Relaxed structures from a DFT study of interstitial O near the interface of amorphous HfO2 on amorphous InGaZn4O7

They can include metastable forms and reference structures, such as a clean host or a free molecule. Learned potentials proposed many of the starting structures, and made any amorphous part.

A periodic cell (Ga11Hf40In11O158Zn44), relaxed in r2SCAN:
264
Lattice="11 0 0 0 11 0 0 0 26.5684" pbc="T T T"
O 4.388 8.626 0.157
O 10.946 7.122 0.568
O 2.947 6.482 0.677
In 1.473 2.52 0.853
O 6.779 8.975 0.916
O 9.715 9.505 0.886
Zn 7.343 7.112 1.122
Zn 0.154 10.791 1.062
O 6.176 5.554 1.319
Zn 5.905 1.804 1.432
O 1.282 4.481 1.482
Zn 2.857 8.371 1.467
O 1.866 9.974 1.48
O 5.179 10.987 1.536
In 7.989 10.522 1.592
O 10.858 1.579 2.03
Zn 4.427 6.017 1.976
Zn 3.331 0.065 2.155
Zn 10.164 7.935 2.188
O 7.798 1.45 2.323
O 2.629 1.864 2.48
Zn 5.542 9.141 2.507
O 5.396 3.252 2.582
O 8.901 4.131 2.681
Zn 6.926 4.371 2.699
Ga 9.301 2.368 2.782
O 8.423 7.262 2.791
O 4.244 7.804 2.884
Zn 1.47 5.18 3.226
O 3.451 5.423 3.617
O 7.051 9.959 3.581
Zn 0.988 1.844 3.72
In 3.736 3.219 3.745
O 0.115 6.512 3.658
O 10.264 9.18 3.914
O 3.992 10.585 4.009
In 9.046 5.716 4.126
Zn 5.792 0.244 4.372
O 1.72 3.529 4.448
O 9.961 1.882 4.521
Zn 8.212 8.697 4.462
O 7.092 4.886 4.626
Ga 3.625 7.05 4.608
O 2.194 8.356 4.574
Zn 10.145 10.945 4.724
Ga 0.407 7.96 4.77
O 5.032 2.062 5.03
O 1.274 0.302 5.091
Ga 2.742 10.035 5.168
Zn 6.37 3.364 5.471
O 8.277 7.204 5.674
O 5.054 7.383 5.718
Zn 1.048 4.695 5.923
O 10.05 4.965 5.865
Zn 9.565 3.073 6.109
Zn 6.531 6.145 6.1
O 8.897 10.393 6.105
O 2.382 6.098 6.269
O 6.014 10.848 6.376
Ga 1.184 1.357 6.641
O 0.094 7.941 6.576
O 7.771 2.423 6.73
Zn 5.371 8.99 6.742
Zn 4.677 1.3 6.763
Ga 7.692 0.505 6.935
O 0.463 3.001 6.929
O 5.349 4.503 6.873
O 3.304 9.501 6.882
In 9.469 6.579 7.328
O 2.855 1.138 7.398
Zn 10.202 9.569 7.371
Zn 3.713 5.303 7.48
Zn 1.992 7.663 7.551
O 0.101 0.306 7.705
O 7.628 5.53 7.963
O 6.354 8.348 8.345
In 6.587 3.654 8.408
O 5.237 2.017 8.495
Ga 2.671 10.464 8.463
O 7.709 0.273 8.748
Zn 0.648 3.887 8.724
O 10.695 5.574 8.726
O 3.499 6.904 8.843
O 9.408 8.392 8.752
O 1.464 9.094 8.83
O 2.611 4.153 8.882
Zn 3.323 2.363 9.2
Ga 0.241 0.928 9.443
Zn 4.639 8.364 9.448
Zn 5.751 0.552 9.625
In 6.736 6.465 9.599
O 4.202 10.257 9.59
O 2.046 0.778 9.829
O 10.679 2.599 9.814
In 7.714 9.348 9.8
O 5.35 4.896 10.019
In 10.958 8.945 10.313
Zn 8.278 1.352 10.427
O 7.371 3.115 10.39
In 3.295 5.515 10.447
O 10.109 10.879 10.388
Ga 10.286 5.92 10.46
O 8.433 6.124 10.864
O 6.053 7.999 10.854
O 4.079 2.1 11.028
O 0.55 7.108 11.067
O 6.907 10.985 11.093
Zn 5.579 3.357 11.352
O 8.944 8.867 11.501
In 3.328 10.987 11.524
Zn 8.418 4.266 11.613
O 10.418 4.548 11.705
Zn 10.77 2.625 11.778
O 1.584 9.789 11.914
O 2.285 4.596 12.067
O 3.711 6.893 12.093
Zn 2.063 7.95 12.18
O 9.086 1.592 12.291
Zn 9.42 10.623 12.255
Zn 2.744 2.672 12.385
Zn 8.298 7.382 12.537
Ga 5.167 7.951 12.572
O 4.71 9.741 12.583
Zn 6.381 10.78 12.943
O 1.027 1.805 12.96
O 5.13 4.016 13.147
Zn 0.556 5.442 13.059
O 3.719 0.948 13.445
O 6.548 7.029 13.41
O 8.168 4.092 13.527
Zn 3.469 5.122 13.616
Zn 1.046 10.851 13.679
O 6.538 1.618 13.77
O 9.561 6.641 13.842
O 1.383 7.107 13.782
Ga 8.272 2.268 13.865
O 10.209 9.96 13.891
Zn 6.473 5.079 13.961
Zn 10.729 8.103 14.332
O 7.159 9.588 14.284
O 2.943 3.21 14.384
O 10.926 4.226 14.59
Zn 4.088 10.272 14.597
Hf 4.804 2.248 14.659
O 4.518 8.201 14.717
O 2.202 9.728 14.862
Hf 1.131 2.667 14.98
O 9.327 1.502 15.165
Hf 9.275 5.227 15.301
O 3.098 5.758 15.445
Hf 2.582 7.718 15.409
Hf 8.737 10.319 15.374
Hf 6.504 7.824 15.529
O 0.961 0.828 15.599
O 7.26 5.87 15.579
O 4.76 0.711 16.007
O 5.12 3.791 16.013
O 0.638 8.03 16.149
O 8.47 8.316 16.099
O 8.207 3.72 16.192
O 7.528 0.477 16.523
O 10.192 10.008 16.691
O 1.856 3.257 16.803
Hf 1.279 10.232 16.844
O 9.98 6.002 16.999
O 5.406 6.591 17.017
O 5.883 9.123 17.005
Hf 3.349 4.623 17.13
Hf 8.74 2.051 17.209
O 2.894 8.754 17.177
Hf 6.556 4.673 17.36
Hf 10.066 8.001 17.465
Hf 5.835 0.096 17.655
O 10.331 3.493 17.99
O 1.942 0.627 18.085
Hf 4.482 7.959 18.177
O 10.155 1.034 18.328
O 7.244 2.858 18.305
O 8.073 5.883 18.329
O 3.001 6.222 18.348
Hf 0.935 2.242 18.519
O 4.827 4.182 18.454
O 0.332 9.31 18.663
O 8.722 8.643 18.94
O 4.657 9.947 18.917
O 7.498 0.293 18.994
Hf 9.805 5.061 19.144
O 5.108 1.501 19.222
O 2.304 3.789 19.217
O 6.938 5.696 19.253
O 0.275 6.712 19.266
Hf 9.341 10.586 19.574
O 5.563 7.649 19.887
Hf 4.184 3.217 20.094
Hf 1.887 5.662 20.109
Hf 7.221 2.002 20.3
O 8.731 3.617 20.3
Hf 7.635 7.682 20.348
Hf 1.081 8.8 20.41
O 0.633 1.974 20.527
O 2.396 10.312 20.591
Hf 4.364 10.977 20.56
O 2.731 7.566 20.664
O 0.014 4.629 20.774
O 8.972 1.102 20.864
O 9 6.37 20.88
O 5.906 3.42 21.098
O 10.875 10.349 21.063
O 3.334 1.66 21.19
O 3.57 4.965 21.214
O 8.356 9.513 21.309
O 6.179 0.519 21.42
Hf 10.007 2.723 21.577
Hf 4.668 7.431 21.711
Hf 1.584 0.718 21.866
O 4.692 9.489 21.949
O 10.944 7.973 22.062
O 6.704 8.006 22.197
O 1.408 5.935 22.343
Hf 10.208 5.891 22.447
O 7.871 2.571 22.65
O 5.727 5.903 22.639
Hf 6.592 10.065 22.739
Hf 9.884 9.887 22.866
O 10.836 1.14 22.971
O 1.725 3.23 22.962
Hf 6.534 4.089 22.956
O 1.605 9.72 23.023
O 10.291 3.943 23.206
Hf 2.938 4.663 23.163
O 8.273 5.517 23.419
O 3.555 7.32 23.399
Hf 1.519 7.705 23.483
O 4.625 3.481 23.63
O 8.284 10.918 23.568
O 2.376 0.981 23.799
O 8.823 8.297 23.812
Hf 7.105 7.089 24.12
O 5.727 0.604 24.233
Hf 0.528 2.472 24.504
O 10.943 6.726 24.492
O 6.051 8.901 24.529
Hf 7.748 1.53 24.667
O 10.771 9.689 24.765
Hf 4.064 1.886 24.858
Zn 9.137 4.164 24.891
O 2.455 5.68 24.875
O 7.182 3.604 24.959
Hf 1.836 10.431 25.026
O 9.535 2.108 25.122
O 5.588 6.124 25.264
O 2.127 8.413 25.31
Hf 3.9 7.172 25.494
O 2.398 2.919 25.587
O 10.982 4.115 25.743
Hf 9.844 8.108 25.657
O 3.666 0.034 25.785
O 8.187 6.993 25.925
O 0.814 0.892 26.062
Hf 5.559 10.19 26.079
O 7.284 0.405 26.324
Zn 5.909 4.411 26.267
O 5.123 2.608 26.376
Hf 1.084 5.653 26.417

A periodic cell (Ga11Hf40In11O158Zn44), relaxed in r2SCAN:
264
Lattice="11 0 0 0 11 0 0 0 26.5684" pbc="T T T"
O 4.408 8.594 0.154
O 10.961 7.1 0.563
O 2.973 6.459 0.65
In 1.447 2.51 0.854
O 6.787 8.953 0.918
O 9.722 9.477 0.877
Zn 7.341 7.092 1.115
Zn 0.16 10.765 1.059
O 6.174 5.535 1.317
Zn 5.905 1.775 1.442
Zn 2.862 8.349 1.435
O 1.302 4.474 1.494
O 1.863 9.944 1.5
O 5.17 10.961 1.529
In 7.998 10.496 1.594
O 10.851 1.556 2.035
Zn 4.426 6.006 1.969
Zn 3.324 0.05 2.152
Zn 10.175 7.914 2.181
O 7.799 1.425 2.329
O 2.619 1.85 2.48
Zn 5.538 9.13 2.493
O 5.411 3.227 2.597
O 8.904 4.117 2.68
Zn 6.93 4.361 2.693
Ga 9.296 2.352 2.781
O 8.43 7.248 2.785
O 4.241 7.793 2.879
Zn 1.475 5.176 3.234
O 3.456 5.415 3.621
O 7.044 9.945 3.581
Zn 0.986 1.836 3.719
In 3.732 3.206 3.733
O 0.117 6.508 3.661
O 10.257 9.175 3.913
O 3.988 10.583 4.013
In 9.05 5.705 4.122
Zn 5.79 0.231 4.374
Zn 8.208 8.679 4.44
O 9.959 1.88 4.523
O 1.72 3.519 4.455
O 7.096 4.886 4.62
Ga 3.627 7.053 4.595
O 2.191 8.355 4.58
Zn 10.136 10.942 4.717
Ga 0.404 7.96 4.771
O 5.029 2.055 5.03
O 1.266 0.297 5.096
Ga 2.736 10.035 5.168
Zn 6.36 3.365 5.451
O 8.275 7.203 5.671
O 5.043 7.385 5.726
Zn 1.048 4.691 5.923
O 10.049 4.967 5.869
Zn 9.56 3.073 6.101
Zn 6.53 6.15 6.087
O 8.892 10.407 6.106
O 2.369 6.104 6.265
O 6.009 10.846 6.383
Ga 1.179 1.358 6.64
O 0.088 7.95 6.58
O 7.766 2.434 6.726
Zn 4.677 1.304 6.763
Zn 5.364 8.99 6.751
Ga 7.686 0.516 6.934
O 0.452 3 6.932
O 5.353 4.513 6.854
O 3.29 9.501 6.888
In 9.463 6.584 7.326
O 2.853 1.146 7.396
Zn 3.72 5.321 7.445
Zn 10.189 9.58 7.362
Zn 1.996 7.687 7.537
O 0.1 0.309 7.712
O 7.62 5.554 7.97
In 6.596 3.673 8.39
O 6.345 8.363 8.366
O 5.242 2.04 8.487
Ga 2.662 10.476 8.464
O 7.707 0.294 8.748
Zn 0.63 3.898 8.715
O 10.663 5.573 8.742
O 2.596 4.164 8.85
O 3.501 6.929 8.824
O 9.395 8.408 8.751
O 1.467 9.101 8.848
Zn 3.316 2.378 9.179
Ga 0.232 0.943 9.446
Zn 4.633 8.384 9.471
Zn 5.755 0.574 9.619
In 6.723 6.485 9.61
O 4.202 10.28 9.587
O 2.035 0.797 9.821
O 10.677 2.616 9.83
In 7.708 9.368 9.806
O 5.331 4.916 9.987
In 10.93 8.953 10.295
Zn 8.289 1.392 10.422
O 7.384 3.154 10.392
In 3.272 5.527 10.393
O 10.095 10.892 10.386
Ga 10.259 5.93 10.474
O 8.409 6.141 10.887
O 6.048 8.023 10.886
O 4.074 2.111 11.001
O 0.542 7.123 11.046
O 6.923 0.017 11.09
Zn 5.582 3.367 11.299
In 3.324 0.03 11.507
O 8.927 8.873 11.516
Zn 8.382 4.306 11.682
O 10.394 4.585 11.749
Zn 10.791 2.674 11.788
O 1.584 9.85 11.93
O 2.279 4.601 12.04
O 3.701 6.93 12.06
Zn 2.048 7.999 12.136
Zn 9.404 10.643 12.243
O 9.108 1.632 12.296
Zn 2.798 2.719 12.431
Zn 8.24 7.39 12.564
Ga 5.156 7.988 12.61
O 4.705 9.798 12.582
Zn 6.41 10.777 12.929
O 1.052 1.898 13.002
O 5.105 4.002 13.072
Zn 0.544 5.508 13.08
O 3.701 1.042 13.428
Zn 3.563 5.248 13.41
O 6.492 6.986 13.451
O 8.131 4.122 13.602
O 1.343 7.207 13.741
Zn 1.04 10.914 13.689
O 6.568 1.607 13.764
Ga 8.29 2.291 13.866
O 9.53 6.688 13.872
O 10.205 10.031 13.885
Zn 6.393 5.014 14.131
Zn 10.697 8.167 14.308
O 7.175 9.586 14.275
Hf 4.846 2.247 14.644
O 2.98 3.279 14.595
O 10.938 4.305 14.624
Zn 4.11 10.33 14.594
O 4.529 8.291 14.697
O 2.215 9.813 14.881
Hf 1.118 2.719 15.009
O 9.315 1.568 15.207
O 3.144 5.89 15.179
Hf 9.283 5.288 15.352
Hf 2.564 7.824 15.373
Hf 8.738 10.358 15.388
Hf 6.501 7.864 15.542
O 0.961 0.887 15.62
O 7.299 5.949 15.674
O 5.275 3.916 15.802
O 4.782 0.732 16.016
O 0.636 8.022 16.122
O 8.471 8.379 16.119
O 8.23 3.808 16.297
O 7.516 0.484 16.542
O 10.234 10.042 16.649
Hf 3.344 4.659 16.715
O 1.765 3.395 16.863
Hf 1.296 10.306 16.883
O 5.308 6.541 16.982
O 5.858 9.075 17.039
O 9.896 6.042 17.098
O 2.886 8.749 17.193
Hf 8.718 2.084 17.257
Hf 6.621 4.763 17.416
Hf 10.092 8.044 17.453
Hf 5.839 0.04 17.689
O 1.942 0.715 18.096
O 10.245 3.515 18.107
O 4.709 3.861 18.136
O 2.916 6.026 18.139
Hf 4.4 7.849 18.235
O 10.14 1.037 18.319
O 7.222 2.871 18.356
Hf 0.897 2.311 18.573
O 0.354 9.37 18.646
O 7.774 5.901 18.712
O 8.78 8.67 18.925
O 7.49 0.264 19.004
O 4.682 9.85 18.962
O 5.269 4.804 19.126
O 5.098 1.442 19.243
Hf 9.591 5.11 19.212
O 0.303 6.807 19.346
O 2.26 3.679 19.424
Hf 9.372 10.596 19.581
O 5.679 7.44 19.82
Hf 4.167 3.162 20.11
Hf 1.871 5.599 20.051
Hf 7.19 1.951 20.337
Hf 7.686 7.676 20.295
O 8.626 3.627 20.404
O 2.862 7.53 20.383
Hf 1.086 8.707 20.357
O 0.582 1.929 20.557
O 2.39 10.259 20.581
Hf 4.352 10.906 20.58
O 10.942 4.641 20.768
O 8.962 1.085 20.871
O 8.991 6.383 20.965
O 10.885 10.293 21.053
O 3.336 1.618 21.216
O 5.846 3.251 21.232
O 3.582 5.009 21.22
O 8.356 9.486 21.301
O 6.174 0.447 21.437
Hf 9.977 2.712 21.602
Hf 4.709 7.309 21.648
Hf 1.572 0.667 21.857
O 4.712 9.381 21.897
O 10.966 7.968 22.081
O 6.715 7.936 22.169
O 1.427 5.965 22.287
Hf 10.239 5.865 22.476
O 5.768 5.826 22.631
O 7.9 2.507 22.704
Hf 6.596 9.987 22.73
Hf 9.888 9.839 22.852
O 10.834 1.103 22.974
O 1.745 3.257 22.972
Hf 6.543 4.015 23.007
O 1.661 9.701 23.03
O 10.32 3.911 23.23
Hf 2.968 4.679 23.151
O 3.566 7.267 23.334
O 8.293 5.447 23.468
Hf 1.529 7.691 23.501
O 8.28 10.844 23.581
O 4.617 3.48 23.685
O 2.345 0.99 23.808
O 8.832 8.238 23.796
Hf 7.118 7.031 24.096
O 5.727 0.57 24.252
Hf 0.554 2.45 24.491
O 10.957 6.687 24.498
O 6.033 8.843 24.521
Hf 7.778 1.472 24.671
O 10.793 9.628 24.742
Hf 4.058 1.869 24.875
Zn 9.147 4.115 24.918
O 2.452 5.694 24.855
O 7.181 3.534 25
Hf 1.842 10.416 25.024
O 9.557 2.073 25.133
O 5.596 6.074 25.246
O 2.167 8.399 25.309
Hf 3.932 7.16 25.462
O 2.397 2.901 25.608
Hf 9.843 8.07 25.655
O 3.664 0.003 25.781
O 10.998 4.08 25.77
O 8.186 6.968 25.923
O 0.817 0.86 26.07
Hf 5.565 10.165 26.067
O 7.291 0.367 26.336
Zn 5.899 4.373 26.276
O 5.097 2.581 26.407
Hf 1.103 5.629 26.414

A periodic cell (Ga11Hf40In11O158Zn44, charge +2), relaxed in r2SCAN:
264
Lattice="11 0 0 0 11 0 0 0 26.5684" pbc="T T T"
O 4.383 8.595 0.157
O 10.988 7.151 0.577
O 2.979 6.446 0.651
In 1.478 2.554 0.881
O 9.722 9.499 0.952
O 6.716 8.922 1.058
Zn 0.115 10.838 1.057
Zn 7.344 7.081 1.164
O 1.904 10.006 1.194
O 6.183 5.511 1.255
Zn 5.916 1.783 1.52
O 1.259 4.506 1.489
Zn 2.847 8.355 1.455
O 5.174 10.986 1.596
In 7.988 10.405 1.777
O 10.838 1.583 2.043
Zn 4.434 5.963 1.978
Zn 3.301 0.052 2.132
Zn 10.157 7.876 2.222
O 7.78 1.389 2.386
O 2.604 1.837 2.499
O 5.307 3.281 2.516
O 8.857 4.095 2.692
Zn 6.883 4.349 2.689
Zn 5.492 9.093 2.651
Ga 9.274 2.339 2.82
O 8.415 7.234 2.814
O 4.171 7.757 2.875
Zn 1.445 5.168 3.248
O 3.434 5.388 3.615
Zn 0.959 1.831 3.737
O 0.083 6.489 3.67
O 7.007 9.911 3.689
In 3.706 3.205 3.765
O 10.236 9.162 3.944
O 3.957 10.527 3.985
In 9.003 5.686 4.145
Zn 5.74 0.239 4.398
O 9.947 1.852 4.548
O 1.688 3.513 4.454
O 7.037 4.866 4.609
Ga 3.57 7.004 4.628
O 2.153 8.335 4.563
Zn 8.216 8.717 4.613
Ga 0.374 7.93 4.793
Zn 10.149 10.923 4.77
O 5.014 2.049 5.023
O 1.261 0.282 5.096
Ga 2.716 10.002 5.174
Zn 6.363 3.343 5.494
O 8.24 7.154 5.715
O 5.025 7.372 5.695
Zn 1.019 4.673 5.932
O 10.021 4.935 5.877
Zn 9.546 3.044 6.136
Zn 6.485 6.121 6.099
O 8.864 10.331 6.115
O 2.372 6.076 6.253
O 5.975 10.83 6.395
Ga 1.168 1.339 6.647
O 0.069 7.897 6.596
O 7.748 2.388 6.733
Zn 5.343 8.963 6.743
Zn 4.654 1.299 6.772
Ga 7.666 0.471 6.935
O 0.447 2.981 6.94
O 5.331 4.483 6.883
O 3.273 9.467 6.884
O 2.836 1.111 7.403
In 9.444 6.535 7.354
Zn 10.197 9.53 7.399
Zn 3.685 5.268 7.487
Zn 1.965 7.632 7.559
O 0.069 0.283 7.693
O 7.615 5.479 7.998
O 6.333 8.313 8.344
In 6.563 3.625 8.427
O 5.211 1.996 8.511
Ga 2.641 10.433 8.461
O 7.69 0.241 8.747
Zn 0.625 3.859 8.736
O 10.684 5.552 8.753
O 3.462 6.872 8.846
O 9.39 8.35 8.77
O 1.428 9.068 8.832
O 2.588 4.122 8.888
Zn 3.292 2.33 9.206
Ga 0.209 0.895 9.435
Zn 4.615 8.328 9.429
Zn 5.731 0.499 9.594
In 6.716 6.426 9.614
O 4.175 10.22 9.587
O 2.013 0.743 9.828
O 10.64 2.566 9.808
In 7.699 9.311 9.793
O 5.319 4.866 10.041
In 10.943 8.903 10.33
Zn 8.236 1.319 10.427
O 7.338 3.084 10.419
O 10.09 10.839 10.385
In 3.264 5.487 10.45
Ga 10.257 5.887 10.483
O 8.404 6.093 10.9
O 6.016 7.962 10.85
O 4.031 2.065 11.047
O 0.511 7.073 11.124
O 6.871 10.942 11.08
Zn 5.537 3.314 11.353
O 8.915 8.839 11.508
In 3.306 10.941 11.508
Zn 8.389 4.229 11.634
O 10.382 4.514 11.732
Zn 10.717 2.59 11.76
O 1.57 9.743 11.929
O 2.241 4.573 12.071
O 3.683 6.835 12.132
Zn 2.039 7.906 12.227
Zn 9.406 10.592 12.239
O 9.046 1.551 12.299
Zn 2.671 2.649 12.351
Ga 5.146 7.902 12.55
Zn 8.293 7.362 12.556
O 4.675 9.688 12.603
O 0.969 1.767 12.95
Zn 6.361 10.722 12.919
Zn 0.54 5.419 13.062
O 5.1 3.964 13.168
O 3.637 0.878 13.449
O 6.524 6.996 13.418
O 8.155 4.056 13.57
Zn 3.441 5.091 13.616
Zn 1.05 10.802 13.668
O 6.494 1.567 13.758
O 1.361 7.07 13.841
Ga 8.23 2.224 13.865
Zn 6.468 5.064 13.883
O 9.523 6.634 13.905
O 10.198 9.928 13.88
O 7.127 9.538 14.268
O 2.888 3.169 14.367
Zn 10.732 8.081 14.366
Hf 4.733 2.167 14.606
O 10.89 4.212 14.614
Zn 4.061 10.192 14.582
O 4.49 8.141 14.764
Hf 1.077 2.623 14.931
O 2.177 9.664 14.883
O 9.274 1.466 15.189
Hf 9.267 5.209 15.336
Hf 8.712 10.312 15.311
O 3.077 5.711 15.463
Hf 2.564 7.673 15.476
Hf 6.469 7.788 15.529
O 0.979 0.799 15.6
O 7.24 5.814 15.583
O 4.695 0.641 16.003
O 5.019 3.685 16.008
O 8.431 8.341 16.099
O 0.614 8.045 16.23
O 8.24 3.669 16.281
O 7.413 0.454 16.437
O 10.163 10.049 16.653
O 1.732 3.278 16.789
Hf 1.3 10.216 16.837
O 5.85 9.081 17.001
Hf 3.291 4.596 17.144
O 9.939 6.035 17.059
O 5.416 6.529 17.054
Hf 6.471 4.556 17.197
O 2.928 8.741 17.226
Hf 8.581 1.918 17.261
Hf 9.964 8.124 17.458
Hf 5.779 0.051 17.614
O 2.086 0.604 18.058
O 10.252 1.144 18.199
O 10.46 3.699 18.248
Hf 4.508 7.901 18.229
O 7.089 2.886 18.317
O 2.957 6.219 18.325
Hf 1.054 2.179 18.478
O 4.82 4.234 18.461
O 8.054 6.852 18.58
O 7.689 5.439 18.723
O 0.331 9.483 18.678
O 7.658 0.471 18.854
O 8.814 8.951 19.006
O 4.782 9.854 19.007
O 5.069 1.449 19.182
O 2.304 3.807 19.172
Hf 9.73 5.481 19.156
O 9.455 3.36 19.299
O 0.307 6.928 19.356
Hf 9.526 10.759 19.589
O 5.73 7.505 19.896
Hf 4.136 3.194 20.057
Hf 1.912 5.695 20.115
Hf 7.171 2.01 20.261
Hf 7.735 7.942 20.424
Hf 1.09 8.81 20.384
O 0.751 1.95 20.48
O 2.823 7.603 20.594
O 2.44 10.31 20.621
Hf 4.385 10.977 20.568
O 9.012 1.266 20.842
O 10.94 4.77 20.755
O 8.958 6.463 20.955
O 5.791 3.343 21.106
O 10.938 10.402 21.118
O 3.372 1.654 21.23
O 3.548 4.938 21.173
O 6.244 0.569 21.395
O 8.41 9.693 21.4
Hf 10.172 2.828 21.49
O 8.163 3.43 21.609
Hf 4.742 7.523 21.705
Hf 1.651 0.713 21.927
O 4.755 9.553 21.987
O 10.976 8.044 22.082
O 1.45 5.992 22.315
O 6.745 8.113 22.263
Hf 10.244 5.96 22.499
O 5.798 5.955 22.562
Hf 6.625 4.216 22.768
Hf 6.649 10.172 22.828
O 10.862 1.258 22.922
Hf 9.925 10.025 22.945
O 1.762 3.254 22.974
Hf 2.985 4.686 23.147
O 1.645 9.785 23.104
O 10.348 3.978 23.181
O 3.609 7.315 23.373
O 8.366 5.65 23.486
Hf 1.567 7.753 23.482
O 8.319 0.16 23.591
O 4.667 3.539 23.619
O 2.395 1.023 23.877
O 8.829 8.487 23.882
O 5.821 0.647 24.219
Hf 7.168 7.184 24.173
Hf 0.575 2.485 24.519
O 10.964 6.802 24.479
O 7.269 3.542 24.619
O 6.083 8.959 24.581
Zn 9.201 4.159 24.824
O 2.469 5.699 24.849
O 10.808 9.801 24.847
Hf 4.138 1.942 24.854
Hf 7.684 1.482 24.986
O 9.528 2.147 25.136
O 5.649 6.128 25.217
Hf 1.91 10.453 25.161
O 2.17 8.404 25.313
Hf 3.929 7.144 25.479
O 2.556 2.947 25.673
O 0.058 4.125 25.711
Hf 9.891 8.19 25.706
O 3.765 0.087 25.798
O 8.217 7.103 25.966
O 0.837 0.976 26.081
Zn 5.997 4.411 26.145
Hf 5.568 10.135 26.202
O 5.533 2.508 26.258
Hf 1.121 5.679 26.424
O 7.374 0.228 26.454
